PtAlO4 (Cmmm)

PtAlO4 was built from IrAlO4 (Cmmm; itself a constructed crystal) by replacing Ir by Pt.

r2SCAN: meta-GGA DFT (our DFT code), gave the structure
PBEsol: plane-wave DFT (our DFT code), relaxed for itself

Computing times, on virtual CPUs of a shared AMD EPYC server
Method | k-points | One run
r2SCAN (our DFT code) | 8×8×12 | 33 s on 1 CPU
PBEsol (our DFT code) | 8×8×12 | 25 s on 1 CPU
rSCAN (VASP) | 8×8×12 | not given
MS0 (VASP) | 8×8×12 | not given
HSEsol (our DFT code) | 7×7×10 | 37 s on 2 CPUs
HSE06 (our DFT code) | 7×7×10 | 52 s on 2 CPUs
RPA@r2SCAN (VASP) | n/a | not given
One run is the wall time to compute the 6-atom cell from scratch, at fixed geometry with those k-points, plus any analysis of its bands, orbitals and charges, which differs between methods. The RPA's time for a cell covers about twenty starts of its program, on the primitive cell and several k-meshes, which count as one run.

The plasma energy is the unscreened one, from the bands' slopes on the Fermi surface, which was sampled on a fine grid of its own, and not on the k-mesh. It is not the plasmon's energy, which is shifted by transitions between bands. Among metals that have been measured, Drude fits to optical data mostly come within 10% of such values for simple and noble metals. They are up to about 40% lower for transition metals and their compounds, and lower still for strongly correlated ones. The mean over directions is a root mean square. Spin-orbit coupling can matter with Pt: in tests on metals with 5d elements, it lowered the plasma energy by 5% typically and 17% at most. The resistivity is only the part that phonons cause in a perfect, ordered crystal, by the Boltzmann equation with harmonic phonons and no thermal expansion. In tests, half of 74 compounds measured 1.1 to 2 times r2SCAN's value, or 1.2 to 2.1 times PBEsol's, in part from their defects. A quarter measured more, carbides often several times as much, and a few about a third less than was computed. Oxides are less sure: in IrO₂, both functionals give only about a quarter of a clean crystal's value. Spin-orbit coupling is left out, and can matter with Pt: in tests with Ta, W, Re, Ir and Pt, leaving it out put the resistivity 4 to 36% low. The mean over directions is the inverse of the mean conductivity, and is near a polycrystal's value.

The crystal is orthorhombic (Cmmm). Its primitive cell in extended XYZ format, in Å:
6
Lattice="3.1162 -3.183 0 3.1162 3.183 0 0 0 2.9947" pbc="T T T"
O 1.164 0 1.497
O 5.068 0 1.497
O 3.116 -1.273 0
O 3.116 1.273 0
Al 0 0 0
Pt 3.116 0 1.497

Property | Method and value
Formation energy (eV/atom) | r2SCAN gives −1.655, PBEsol gives −1.572
Volume per atom (Å³) | r2SCAN gives 9.90, PBEsol gives 9.90
Resistivity from phonons at 300 K (mean over directions), in μΩ cm | r2SCAN gives 11.8, PBEsol gives 11.0
Drude plasma energy (mean over directions), in eV | r2SCAN gives 2.91, PBEsol gives 2.93

It has no band gap in r2SCAN, and the states at the Fermi level are mainly O p and Pt d. It has none in HSEsol or HSE06 either.

At 0 K, r2SCAN finds no imaginary vibration in a supercell of 216 atoms. The RPA's numerical error is about 5 meV per atom in a crystal with a clear gap and 15 in one without, or at times three times that, so it doesn't resolve smaller differences. In RPA@r2SCAN (VASP), at the r2SCAN geometry, this crystal's formation energy from the elements is −1.575 eV/atom.